Relaxed structures: Pd5Al3 with Au on 6 of 20 Pd sites and Sn on 2 of 12 Al sites

The cell and atoms relaxed within their starting symmetry. The learned potential PET-MAD chose the sites of any additives.

The crystal (Al5Au3Pd7Sn), relaxed in r2SCAN:
{"group": "Pm", "cell": {"a": 5.499, "b": 4.142, "c": 10.794, "beta": 92.6}, "sites": [["Al", "1a", 0.0116, 0, 0.0023], ["Al", "1a", 0.4945, 0, 0.4996], ["Al", "1b", 0.1545, 0.5, 0.3531], ["Al", "1b", 0.6875, 0.5, 0.1423], ["Al", "1b", 0.8295, 0.5, 0.6433], ["Au", "1a", 0.4139, 0, 0.2636], ["Au", "1a", 0.575, 0, 0.7363], ["Au", "1a", 0.9913, 0, 0.4937], ["Pd", "1a", 0.0674, 0, 0.7567], ["Pd", "1a", 0.537, 0, 0.0141], ["Pd", "1a", 0.9086, 0, 0.23], ["Pd", "1b", 0.1921, 0.5, 0.11], ["Pd", "1b", 0.3076, 0.5, 0.5905], ["Pd", "1b", 0.6764, 0.5, 0.4001], ["Pd", "1b", 0.827, 0.5, 0.8996], ["Sn", "1b", 0.3262, 0.5, 0.8649]]}
